Relaxed structures: R-3 Pd20Te7(10-11) on Fm-3m Ag(111)

1 cell of Pd20Te7(10-11) on 8 of Ag(111), with [01-1-1] along [2-31]; the film is strained by −1.7% and −2.8% in the plane and +3.2% along its normal. The learned potential PET-MAD placed the film on the substrate, for up to three pairs of terminations. DFT then relaxed up to 6 Å on each side of the interface, with the rest of the substrate held and the rest of the film rigid, and the same atoms of each slab alone.

The interface (40 Ag, 40 Pd and 14 Te atoms), relaxed in r2SCAN+rVV10:
94
Lattice="-1.4434 7.5003 0 -7.2172 -2.5001 0 0 0 40.32" pbc="T T F"
Ag -7.216 -0.834 7.123
Ag -4.329 -0.834 7.123
Ag -5.772 1.666 7.123
Ag -2.886 1.666 7.123
Ag -7.216 4.166 7.123
Ag -4.329 4.166 7.123
Ag -1.442 4.166 7.123
Ag -2.886 6.666 7.123
Ag -5.773 -0.004 9.482
Ag -2.886 -0.004 9.482
Ag -7.216 2.496 9.482
Ag -4.329 2.496 9.482
Ag -1.442 2.496 9.482
Ag -5.773 4.996 9.482
Ag -2.886 4.996 9.482
Ag -1.442 7.497 9.482
Ag -5.774 -1.667 11.832
Ag -7.217 0.833 11.832
Ag -4.33 0.833 11.832
Ag -1.443 0.833 11.832
Ag -5.774 3.333 11.832
Ag -2.887 3.333 11.832
Ag -4.33 5.834 11.832
Ag -1.443 5.834 11.832
Ag -7.188 -0.809 14.15
Ag -2.872 1.687 14.124
Ag -7.165 4.105 14.148
Ag -2.856 6.662 14.112
Ag -4.36 -0.902 14.172
Ag -5.704 1.601 14.249
Ag -4.317 4.132 14.19
Ag -1.416 4.162 14.162
Ag -2.944 0.025 16.305
Ag -8.534 5.039 16.362
Ag -7.175 2.388 16.502
Ag -1.454 2.468 16.489
Ag -2.909 5.063 16.455
Ag -5.772 4.901 16.621
Ag -4.303 2.496 16.687
Ag -5.731 0.042 17.107
Pd -1.389 0.473 18.511
Pd -3.497 -1.062 18.679
Pd -6.004 -1.975 19.05
Pd -5.966 2.996 18.985
Pd -0.645 3.14 18.989
Pd -3.473 4.042 18.963
Te -1.383 5.669 18.965
Te -3.078 1.683 19.995
Pd -5.375 0.478 20.106
Te -5.465 5.055 20.788
Pd -3.066 6.204 20.873
Pd -0.557 1.264 21.128
Pd -2.314 3.576 21.749
Pd -7.601 3.68 21.656
Pd -4.953 2.731 21.923
Te -6.95 1.051 22.173
Pd -5.359 -1.132 22.603
Pd -3.106 0.71 22.562
Pd -4.208 5.368 23.227
Te -2.205 7.115 23.343
Pd -1.404 4.739 24.195
Pd -0.758 2.044 24.271
Te -3.453 2.875 24.321
Pd -5.505 1.011 24.444
Pd -6.144 3.707 24.37
Te -4.638 -1.331 25.24
Pd -2.726 0.439 25.522
Pd -3.718 5.067 25.982
Pd -1.548 6.885 26.032
Te -7.166 2.133 26.445
Pd -6.526 -0.466 26.848
Pd -1.979 2.992 26.823
Pd -4.606 2.073 26.985
Pd -6.218 4.438 27.258
Te -1.433 0.646 27.851
Pd -3.866 -0.497 27.972
Pd -1.531 5.286 28.494
Te -3.927 4.208 28.595
Pd -7.809 5.293 29.246
Pd -0.797 2.691 29.494
Pd -6.138 2.772 29.528
Pd -3.388 1.909 29.822
Te -5.441 0.209 29.937
Pd -1.752 -0.373 30.137
Pd -5.321 5.378 30.512
Pd -2.584 4.48 31.062
Te -7.863 3.709 31.434
Pd -7.022 1.342 31.896
Pd -6.533 -1.281 32.041
Pd -4.075 0.26 32.118
Pd -4.727 2.981 32.056
Te -1.969 2.057 32.268
Pd -2.869 6.945 32.754
Te -4.91 5.368 33.172

The strained slab of R-3 Pd20Te7(10-11) alone (40 Pd and 14 Te atoms), relaxed in r2SCAN+rVV10:
54
Lattice="-1.4434 7.5003 0 -7.2172 -2.5001 0 0 0 28" pbc="T T F"
Te -1.541 5.667 6.602
Pd -1.439 0.478 6.805
Pd -3.69 -0.979 6.94
Pd -3.681 4.049 7.31
Pd -0.973 3.246 7.546
Pd -6.261 2.876 7.592
Pd -7.577 5.334 7.619
Te -3.274 1.629 8.123
Pd -5.568 0.373 8.411
Pd -2.896 6.115 8.924
Te -5.444 5.095 9.003
Pd -0.684 1.262 9.477
Pd -2.404 3.54 10.026
Pd -7.612 3.679 10.04
Pd -4.993 2.713 10.172
Te -7.05 1.081 10.415
Pd -3.194 0.682 10.726
Pd -5.414 -1.159 10.884
Pd -4.217 5.377 11.381
Te -2.282 7.129 11.567
Pd -1.431 4.751 12.414
Pd -0.785 2.055 12.489
Te -3.48 2.886 12.539
Pd -6.17 3.719 12.588
Pd -5.532 1.022 12.662
Te -4.665 -1.32 13.458
Pd -2.753 0.45 13.741
Pd -3.744 5.078 14.201
Pd -1.575 6.896 14.25
Te -7.193 2.144 14.664
Pd -2.005 3.003 15.041
Pd -6.552 -0.455 15.066
Pd -4.632 2.084 15.203
Pd -6.245 4.449 15.476
Te -1.46 0.658 16.069
Pd -3.893 -0.486 16.191
Pd -1.557 5.297 16.713
Te -3.954 4.219 16.814
Pd -6.393 -2.196 17.464
Pd -0.824 2.702 17.712
Pd -6.165 2.783 17.747
Pd -3.415 1.92 18.041
Te -5.467 0.22 18.155
Pd -1.778 -0.362 18.355
Pd -5.348 5.389 18.731
Pd -2.611 4.491 19.28
Te -7.89 3.72 19.652
Pd -7.049 1.353 20.114
Pd -6.56 -1.27 20.26
Pd -4.102 0.271 20.336
Pd -4.754 2.992 20.275
Te -1.996 2.068 20.486
Pd -2.896 6.956 20.972
Te -4.937 5.379 21.391

The interface (40 Ag, 40 Pd and 14 Te atoms), relaxed in r2SCAN+rVV10:
94
Lattice="-1.4434 7.5003 0 -7.2172 -2.5001 0 0 0 40.32" pbc="T T F"
Ag -7.216 -0.834 7.051
Ag -4.329 -0.834 7.051
Ag -5.772 1.666 7.051
Ag -2.886 1.666 7.051
Ag -7.216 4.166 7.051
Ag -4.329 4.166 7.051
Ag -1.442 4.166 7.051
Ag -2.886 6.666 7.051
Ag -5.773 -0.004 9.41
Ag -2.886 -0.004 9.41
Ag -7.216 2.496 9.41
Ag -4.329 2.496 9.41
Ag -1.442 2.496 9.41
Ag -5.773 4.996 9.41
Ag -2.886 4.996 9.41
Ag -1.442 7.497 9.41
Ag -5.774 -1.667 11.759
Ag -7.217 0.833 11.759
Ag -4.33 0.833 11.759
Ag -1.443 0.833 11.759
Ag -5.774 3.333 11.759
Ag -2.887 3.333 11.759
Ag -4.33 5.834 11.759
Ag -1.443 5.834 11.759
Ag -2.852 6.666 14.041
Ag -4.312 -0.862 14.12
Ag -7.172 -0.82 14.072
Ag -5.755 1.647 14.11
Ag -2.858 1.657 14.057
Ag -7.17 4.145 14.13
Ag -4.32 4.167 14.107
Ag -1.408 4.182 14.088
Ag -7.185 -2.432 16.365
Ag -2.837 -0.039 16.378
Ag -4.253 2.456 16.372
Ag -1.417 2.532 16.366
Ag -2.838 5.055 16.372
Ag -5.714 0.002 16.538
Ag -7.129 2.501 16.558
Ag -5.794 5.004 16.652
Pd -1.301 6.145 18.643
Pd -7.462 -0.838 18.652
Pd -4.163 5.937 18.737
Pd -3.017 1.202 18.776
Pd -5.276 3.241 18.776
Te -2.565 3.781 18.962
Te -5.463 0.696 19.52
Pd -6.692 5.351 19.76
Te -1.074 0.052 20.576
Pd -7.187 2.503 20.689
Pd -3.632 -0.424 21.235
Pd -2.995 4.996 21.321
Pd -2.413 2.227 21.36
Pd -6.78 -0.431 21.489
Te -5.536 4.387 21.947
Pd -5.049 1.764 22.295
Pd -8.416 4.221 22.767
Te -0.949 3.978 22.868
Pd -5.182 -1.254 23.497
Pd -3.786 6.033 23.764
Pd -1.104 1.474 23.893
Pd -3.268 3.304 23.921
Te -3.67 0.724 24.293
Pd -6.418 0.986 24.711
Pd -5.927 3.777 24.768
Pd -1.419 5.231 25.223
Te -6.627 -2.222 25.501
Pd -1.864 -0.158 26.299
Pd -4.521 -0.946 26.375
Te -3.897 4.636 26.425
Pd -4.486 1.926 26.548
Pd -1.831 2.722 26.474
Te -6.947 1.506 27.344
Pd -6.37 4.047 27.626
Pd -7.087 -1.665 28.059
Pd -1.834 5.507 28.093
Te -2.668 1.046 28.518
Pd -4.519 5.962 28.844
Pd -5.249 0.383 28.981
Pd -4.026 3.181 29.081
Pd -1.098 2.993 29.39
Te -6.835 5.345 30.036
Pd -6.592 2.596 30.138
Pd -1.228 0.145 30.478
Te -2.554 4.891 30.618
Pd -6.692 -0.325 31.444
Pd -3.895 -0.27 31.414
Pd -2.814 2.317 31.625
Pd -4.943 4.333 31.617
Pd -7.714 4.467 32.338
Te -5.393 1.827 32.4
Pd -0.909 4.26 32.492
Pd -3.169 6.132 32.783
Te -1.085 1.124 33.237

The strained slab of R-3 Pd20Te7(10-11) alone (40 Pd and 14 Te atoms), relaxed in r2SCAN+rVV10:
54
Lattice="-1.4434 7.5003 0 -7.2172 -2.5001 0 0 0 28.8" pbc="T T F"
Te -2.95 3.764 6.684
Pd -1.515 5.821 7.686
Pd -2.795 1.039 7.802
Pd -4.309 5.684 7.816
Pd -0.893 3.086 8.11
Te -5.355 0.482 8.179
Pd -4.527 3.02 8.677
Pd -6.823 5.252 8.747
Te -0.861 0.138 9.314
Pd -7.067 2.609 9.63
Pd -3.592 -0.45 10.11
Pd -2.893 5.02 10.101
Pd -6.693 -0.299 10.332
Pd -2.356 2.206 10.313
Te -5.383 4.389 10.886
Pd -4.979 1.745 11.186
Pd -8.45 4.262 11.622
Te -0.942 4.022 11.706
Pd -5.16 -1.246 12.351
Pd -3.745 6.062 12.624
Pd -1.062 1.503 12.753
Pd -3.226 3.333 12.781
Te -3.628 0.753 13.153
Pd -6.376 1.015 13.571
Pd -5.886 3.806 13.628
Pd -1.378 5.26 14.083
Te -6.585 -2.193 14.361
Pd -4.48 -0.917 15.235
Pd -1.822 -0.129 15.159
Pd -1.79 2.751 15.334
Te -3.856 4.665 15.285
Pd -4.444 1.955 15.408
Te -6.905 1.535 16.204
Pd -6.329 4.076 16.486
Pd -7.045 -1.636 16.919
Pd -1.793 5.536 16.953
Te -2.627 1.075 17.379
Pd -4.478 5.991 17.704
Pd -5.207 0.412 17.841
Pd -3.984 3.21 17.942
Pd -1.057 3.022 18.251
Te -6.793 5.374 18.897
Pd -6.551 2.625 18.998
Pd -1.186 0.174 19.338
Te -2.512 4.92 19.478
Pd -6.651 -0.296 20.304
Pd -3.853 -0.241 20.274
Pd -2.773 2.346 20.485
Pd -4.901 4.362 20.477
Pd -7.673 4.496 21.198
Te -5.351 1.856 21.26
Pd -0.868 4.289 21.353
Pd -3.128 6.161 21.643
Te -1.044 1.153 22.098

The interface (40 Ag, 40 Pd and 14 Te atoms), relaxed in r2SCAN+rVV10:
94
Lattice="-1.4434 7.5003 0 -7.2172 -2.5001 0 0 0 40.32" pbc="T T F"
Ag -7.216 -0.834 7.188
Ag -4.329 -0.834 7.188
Ag -5.772 1.666 7.188
Ag -2.886 1.666 7.188
Ag -7.216 4.166 7.188
Ag -4.329 4.166 7.188
Ag -1.442 4.166 7.188
Ag -2.886 6.666 7.188
Ag -5.773 -0.004 9.547
Ag -2.886 -0.004 9.547
Ag -7.216 2.496 9.547
Ag -4.329 2.496 9.547
Ag -1.442 2.496 9.547
Ag -5.773 4.996 9.547
Ag -2.886 4.996 9.547
Ag -1.442 7.497 9.547
Ag -5.774 -1.667 11.897
Ag -7.217 0.833 11.897
Ag -4.33 0.833 11.897
Ag -1.443 0.833 11.897
Ag -5.774 3.333 11.897
Ag -2.887 3.333 11.897
Ag -4.33 5.834 11.897
Ag -1.443 5.834 11.897
Ag -7.205 -0.865 14.221
Ag -5.75 1.647 14.171
Ag -2.864 1.598 14.215
Ag -1.469 4.125 14.203
Ag -7.203 4.217 14.182
Ag -4.279 -0.828 14.254
Ag -4.302 4.141 14.261
Ag -2.879 6.619 14.342
Ag -7.247 2.561 16.322
Ag -5.817 -0.032 16.539
Ag -4.236 2.394 16.505
Ag -1.483 2.432 16.51
Ag -5.735 5.057 16.542
Ag -1.479 7.46 16.665
Ag -2.884 -0.068 16.94
Ag -2.847 4.944 16.862
Pd -7.547 1.226 18.602
Te -5.734 3.161 18.726
Pd -4.747 0.757 18.955
Pd -2.248 1.813 19.197
Pd -2.788 6.669 19.213
Pd -5.363 5.692 19.296
Te -6.702 -1.371 19.391
Te -2.336 4.285 20.276
Pd -7.564 3.57 20.61
Te -3.357 0.186 21.219
Pd -7.061 0.718 21.22
Pd -4.898 2.476 21.167
Pd -5.409 -1.462 21.902
Pd -4.146 5.167 21.944
Pd -0.845 0.089 22.002
Pd -2.369 2.447 22.238
Te -6.281 3.657 23.002
Pd -1.489 5.014 22.971
Pd -4.756 0.823 23.488
Te -7.265 -0.247 23.612
Pd -3.917 3.429 24.234
Pd -5.531 5.788 24.515
Pd -2.16 0.832 24.645
Pd -8.154 4.873 24.672
Te -2.969 5.735 25.045
Pd -6.415 2.806 25.519
Pd -1.369 3.486 25.462
Pd -5.965 -0.063 25.974
Te -4.042 1.701 26.253
Pd -3.193 -0.642 27.051
Pd -3.991 4.162 27.126
Pd -0.715 0.826 27.225
Te -6.685 4.994 27.176
Pd -1.52 5.63 27.299
Te -0.686 3.266 28.141
Pd -5.983 2.54 28.331
Pd -3.337 1.564 28.828
Pd -5.572 -0.277 28.98
Te -3.136 6.825 29.281
Pd -5.187 5.208 29.503
Pd -2.574 4.23 29.661
Pd -7.785 4.358 29.699
Pd -0.864 1.625 30.27
Te -4.746 2.856 30.67
Pd -7.278 1.731 30.776
Pd -3.153 0.051 31.292
Te -5.449 -1.176 31.599
Pd -2.665 2.572 32.13
Pd -3.908 5.052 32.125
Pd -2.011 7.11 32.176
Pd -6.507 3.874 32.357
Pd -5.148 1.355 32.712
Pd -7.387 -0.215 32.947
Te -1.36 4.704 33.101

The strained slab of R-3 Pd20Te7(10-11) alone (40 Pd and 14 Te atoms), relaxed in r2SCAN+rVV10:
54
Lattice="-1.4434 7.5003 0 -7.2172 -2.5001 0 0 0 28" pbc="T T F"
Te -5.28 2.48 6.676
Pd -7.332 0.923 6.978
Te -6.827 -1.705 7.564
Pd -4.698 0.095 7.717
Pd -2.241 1.667 7.793
Pd -5.483 4.869 7.773
Pd -3.2 6.503 7.879
Te -2.272 4.176 8.381
Pd -7.537 3.344 8.72
Pd -4.843 2.431 9.311
Pd -6.949 0.666 9.62
Te -3.239 0.126 9.866
Pd -5.256 -1.549 10.074
Pd -0.626 0.212 10.188
Pd -4.041 5.02 10.221
Pd -2.332 2.557 10.557
Te -6.248 3.599 11.218
Pd -1.458 5.094 11.276
Pd -4.833 0.874 11.825
Te -7.27 -0.28 11.947
Pd -3.942 3.425 12.528
Pd -5.556 5.785 12.809
Pd -2.184 0.829 12.938
Pd -8.178 4.87 12.966
Te -2.994 5.732 13.338
Pd -6.439 2.803 13.813
Pd -1.393 3.483 13.756
Pd -5.99 -0.066 14.268
Te -4.067 1.698 14.547
Pd -3.217 -0.645 15.345
Pd -4.015 4.159 15.42
Pd -0.74 0.823 15.519
Te -6.71 4.991 15.47
Pd -1.545 5.626 15.593
Te -0.71 3.263 16.435
Pd -6.008 2.537 16.624
Pd -3.362 1.561 17.122
Pd -5.597 -0.281 17.274
Te -3.16 6.822 17.575
Pd -5.211 5.205 17.797
Pd -2.598 4.227 17.955
Pd -7.809 4.354 17.993
Pd -0.888 1.622 18.564
Te -4.77 2.853 18.964
Pd -7.302 1.728 19.07
Pd -3.177 0.048 19.586
Te -5.473 -1.179 19.893
Pd -2.69 2.569 20.423
Pd -3.933 5.049 20.419
Pd -2.036 7.106 20.47
Pd -6.531 3.871 20.651
Pd -5.172 1.352 21.006
Pd -7.411 -0.218 21.241
Te -1.384 4.701 21.395
